Relaxed structures: P63/mmc Ta2GaC(0001) on P63/mmc Mg(0001)

7 cells of Ta2GaC(0001) on 7 of Mg(0001), with [4-510] along [5-4-10]; the film is strained by +1.5% and +1.5% in the plane and −1.4% along its normal. The learned potential PET-MAD placed the film on the substrate, for up to three pairs of terminations. DFT then relaxed up to 6 Å on each side of the interface, with the rest of the substrate held and the rest of the film rigid, and the same atoms of each slab alone.

The interface (14 C, 14 Ga, 35 Mg and 28 Ta atoms), relaxed in r2SCAN+rVV10:
91
Lattice="-1.5709 8.1625 0 -6.2835 -5.4417 0 0 0 38.4" pbc="T T F"
Mg -6.283 -1.814 7.134
Mg -3.142 -1.814 7.134
Mg -4.713 0.907 7.134
Mg -1.571 0.907 7.134
Mg -6.283 3.628 7.134
Mg -3.142 3.628 7.134
Mg -1.571 6.349 7.134
Mg -6.282 -3.629 9.75
Mg -4.711 -0.908 9.75
Mg -1.57 -0.908 9.75
Mg -6.282 1.813 9.75
Mg -3.14 1.813 9.75
Mg -4.711 4.534 9.75
Mg -1.57 4.534 9.75
Mg -6.284 -1.814 12.347
Mg -3.142 -1.814 12.347
Mg -4.713 0.907 12.347
Mg -1.571 0.907 12.347
Mg -6.284 3.628 12.347
Mg -3.142 3.628 12.347
Mg -1.571 6.349 12.347
Mg -4.775 -0.99 14.869
Mg -6.197 1.846 14.882
Mg -1.646 4.635 14.879
Mg -6.377 -3.582 14.954
Mg -1.54 -0.855 14.952
Mg -3.15 1.754 14.951
Mg -4.729 4.56 14.955
Mg -1.595 0.896 17.643
Mg -4.955 -3.36 17.658
Mg -4.502 -0.191 17.696
Mg -7.087 1.618 17.691
Mg -4.095 2.855 17.654
Mg -1.1 3.93 17.69
Mg -3.645 5.924 17.655
Ta -3.854 -1.95 20.104
Ta -0.947 -0.785 20.105
Ta -6.316 -0.014 20.113
Ta -3.391 1.17 20.102
Ta -0.476 2.31 20.106
Ta -5.876 3.093 20.106
Ta -2.946 4.267 20.107
C -6.098 -4.82 21.293
C -5.65 -1.708 21.292
C -2.737 -0.534 21.292
C -5.197 1.406 21.289
C -2.276 2.575 21.292
C -4.752 4.514 21.281
C -1.834 5.685 21.289
Ta -4.978 -3.398 22.515
Ta -4.531 -0.287 22.515
Ta -1.614 0.879 22.515
Ta -6.999 1.656 22.516
Ta -4.081 2.823 22.514
Ta -1.164 3.988 22.516
Ta -3.634 5.932 22.514
Ga -3.854 -1.961 24.647
Ga -0.937 -0.794 24.647
Ga -6.322 -0.017 24.647
Ga -3.405 1.149 24.647
Ga -0.488 2.315 24.647
Ga -5.874 3.092 24.647
Ga -2.956 4.258 24.647
Ta -4.979 -3.386 26.777
Ta -4.53 -0.277 26.777
Ta -1.613 0.889 26.777
Ta -6.999 1.667 26.777
Ta -4.082 2.833 26.777
Ta -1.164 3.999 26.777
Ta -3.633 5.942 26.777
C -6.098 -4.81 28.008
C -5.649 -1.7 28.008
C -2.732 -0.534 28.008
C -5.201 1.409 28.008
C -2.283 2.575 28.008
C -4.752 4.519 28.008
C -1.834 5.685 28.008
Ta -3.855 -1.959 29.223
Ta -0.937 -0.793 29.223
Ta -6.323 -0.016 29.223
Ta -3.406 1.15 29.223
Ta -0.488 2.316 29.223
Ta -5.874 3.094 29.223
Ta -2.957 4.26 29.223
Ga -4.969 -3.382 31.325
Ga -4.521 -0.272 31.325
Ga -1.603 0.894 31.325
Ga -6.989 1.671 31.325
Ga -4.072 2.837 31.325
Ga -1.154 4.003 31.325
Ga -3.623 5.947 31.325

The strained slab of P63/mmc Ta2GaC(0001) alone (14 C, 14 Ga and 28 Ta atoms), relaxed in r2SCAN+rVV10:
56
Lattice="-1.5709 8.1625 0 -6.2835 -5.4417 0 0 0 25.6" pbc="T T F"
Ta -3.847 -1.96 7.221
Ta -0.929 -0.794 7.221
Ta -6.315 -0.017 7.221
Ta -3.398 1.15 7.221
Ta -0.481 2.316 7.221
Ta -5.866 3.093 7.221
Ta -2.949 4.259 7.221
C -6.095 -4.82 8.371
C -5.646 -1.711 8.371
C -2.729 -0.545 8.371
C -5.197 1.399 8.371
C -2.28 2.565 8.371
C -4.749 4.508 8.371
C -1.831 5.675 8.371
Ta -4.977 -3.408 9.603
Ta -4.528 -0.298 9.603
Ta -1.61 0.868 9.603
Ta -6.996 1.645 9.603
Ta -4.079 2.811 9.603
Ta -1.162 3.977 9.603
Ta -3.63 5.921 9.603
Ga -3.847 -1.967 11.74
Ga -0.93 -0.801 11.74
Ga -6.316 -0.024 11.74
Ga -3.398 1.142 11.74
Ga -0.481 2.308 11.74
Ga -5.867 3.086 11.74
Ga -2.95 4.252 11.74
Ta -4.973 -3.393 13.87
Ta -4.524 -0.283 13.87
Ta -1.606 0.883 13.87
Ta -6.992 1.66 13.87
Ta -4.075 2.826 13.87
Ta -1.158 3.992 13.87
Ta -3.626 5.936 13.87
C -6.092 -4.816 15.102
C -5.643 -1.707 15.102
C -2.725 -0.541 15.102
C -5.194 1.403 15.102
C -2.277 2.569 15.102
C -4.745 4.512 15.102
C -1.828 5.678 15.102
Ta -3.848 -1.966 16.317
Ta -0.931 -0.8 16.317
Ta -6.317 -0.022 16.317
Ta -3.399 1.144 16.317
Ta -0.482 2.31 16.317
Ta -5.868 3.087 16.317
Ta -2.95 4.253 16.317
Ga -4.963 -3.388 18.418
Ga -4.514 -0.279 18.418
Ga -1.597 0.887 18.418
Ga -6.982 1.665 18.418
Ga -4.065 2.831 18.418
Ga -1.148 3.997 18.418
Ga -3.616 5.94 18.418

The interface (14 C, 14 Ga, 35 Mg and 28 Ta atoms), relaxed in r2SCAN+rVV10:
91
Lattice="-1.5709 8.1625 0 -6.2835 -5.4417 0 0 0 38.4" pbc="T T F"
Mg -6.283 -1.814 7.245
Mg -3.142 -1.814 7.245
Mg -4.713 0.907 7.245
Mg -1.571 0.907 7.245
Mg -6.283 3.628 7.245
Mg -3.142 3.628 7.245
Mg -1.571 6.349 7.245
Mg -6.282 -3.629 9.861
Mg -4.711 -0.908 9.861
Mg -1.57 -0.908 9.861
Mg -6.282 1.813 9.861
Mg -3.14 1.813 9.861
Mg -4.711 4.534 9.861
Mg -1.57 4.534 9.861
Mg -6.284 -1.814 12.458
Mg -3.142 -1.814 12.458
Mg -4.713 0.907 12.458
Mg -1.571 0.907 12.458
Mg -6.284 3.628 12.458
Mg -3.142 3.628 12.458
Mg -1.571 6.349 12.458
Mg -6.293 -3.609 15.011
Mg -4.739 -0.886 15.015
Mg -1.608 -0.93 14.992
Mg -6.323 1.839 15.024
Mg -3.166 1.833 14.968
Mg -1.572 4.534 15.009
Mg -4.724 4.547 15.053
Mg -1.598 0.815 17.419
Mg -4.714 1.041 17.501
Mg -3.043 3.647 17.588
Mg -1.611 6.335 17.624
Mg -6.295 -1.885 17.673
Mg -3.283 -1.761 17.67
Mg -6.236 3.634 17.698
Ga -4.912 -2.841 19.928
Ga -4.41 0.089 19.928
Ga -1.609 1.605 19.913
Ga -7 2.148 19.931
Ga -4.231 3.189 19.912
Ga -1.269 4.535 19.911
Ga -3.402 6.467 19.927
Ta -6.743 -2.614 22.088
Ta -3.805 -1.478 22.093
Ta -0.911 -0.281 22.106
Ta -6.293 0.469 22.091
Ta -3.382 1.634 22.102
Ta -5.857 3.583 22.081
Ta -2.938 4.735 22.099
C -6.079 -4.314 23.299
C -5.614 -1.213 23.292
C -2.708 -0.052 23.304
C -5.185 1.892 23.292
C -2.263 3.058 23.298
C -4.731 4.994 23.301
C -1.82 6.168 23.279
Ta -4.96 -2.91 24.511
Ta -2.04 -1.746 24.518
Ta -4.511 0.196 24.512
Ta -1.595 1.372 24.516
Ta -6.98 2.143 24.513
Ta -4.07 3.306 24.516
Ta -1.143 4.476 24.514
Ga -6.754 -2.646 26.636
Ga -3.837 -1.48 26.636
Ga -0.919 -0.314 26.636
Ga -6.305 0.464 26.636
Ga -3.388 1.63 26.636
Ga -5.856 3.573 26.636
Ga -2.939 4.739 26.636
Ta -4.962 -2.9 28.748
Ta -2.045 -1.734 28.748
Ta -4.513 0.21 28.748
Ta -1.596 1.376 28.748
Ta -6.982 2.153 28.748
Ta -4.064 3.319 28.748
Ta -1.147 4.486 28.748
C -6.083 -4.325 29.946
C -5.634 -1.216 29.946
C -2.717 -0.05 29.946
C -5.185 1.894 29.946
C -2.268 3.06 29.946
C -4.736 5.003 29.946
C -1.819 6.169 29.946
Ta -6.756 -2.641 31.192
Ta -3.839 -1.475 31.192
Ta -0.922 -0.308 31.192
Ta -6.308 0.469 31.192
Ta -3.39 1.635 31.192
Ta -5.859 3.578 31.192
Ta -2.941 4.745 31.192

The strained slab of P63/mmc Ta2GaC(0001) alone (14 C, 14 Ga and 28 Ta atoms), relaxed in r2SCAN+rVV10:
56
Lattice="-1.5709 8.1625 0 -6.2835 -5.4417 0 0 0 25.6" pbc="T T F"
Ga -4.99 -2.947 7.157
Ga -2.072 -1.781 7.157
Ga -4.541 0.162 7.157
Ga -1.623 1.328 7.157
Ga -7.009 2.105 7.157
Ga -4.092 3.272 7.157
Ga -1.175 4.438 7.157
Ta -6.735 -2.606 9.336
Ta -3.817 -1.44 9.336
Ta -0.9 -0.274 9.336
Ta -6.286 0.503 9.336
Ta -3.369 1.669 9.336
Ta -5.837 3.613 9.336
Ta -2.92 4.779 9.336
C -6.072 -4.315 10.541
C -5.624 -1.205 10.541
C -2.706 -0.039 10.541
C -5.175 1.904 10.541
C -2.257 3.07 10.541
C -4.726 5.014 10.541
C -1.809 6.18 10.541
Ta -4.961 -2.91 11.753
Ta -2.043 -1.744 11.753
Ta -4.512 0.2 11.753
Ta -1.594 1.366 11.753
Ta -6.98 2.143 11.753
Ta -4.063 3.309 11.753
Ta -1.146 4.475 11.753
Ga -6.752 -2.642 13.862
Ga -3.835 -1.476 13.862
Ga -0.917 -0.31 13.862
Ga -6.303 0.468 13.862
Ga -3.386 1.634 13.862
Ga -5.855 3.577 13.862
Ga -2.937 4.743 13.862
Ta -4.96 -2.896 15.974
Ta -2.043 -1.73 15.974
Ta -4.511 0.214 15.974
Ta -1.594 1.38 15.974
Ta -6.98 2.157 15.974
Ta -4.063 3.323 15.974
Ta -1.145 4.489 15.974
C -6.081 -4.322 17.172
C -5.632 -1.212 17.172
C -2.715 -0.046 17.172
C -5.183 1.898 17.172
C -2.266 3.064 17.172
C -4.735 5.007 17.172
C -1.817 6.173 17.172
Ta -6.755 -2.637 18.417
Ta -3.837 -1.471 18.417
Ta -0.92 -0.305 18.417
Ta -6.306 0.473 18.417
Ta -3.389 1.639 18.417
Ta -5.857 3.582 18.417
Ta -2.94 4.748 18.417
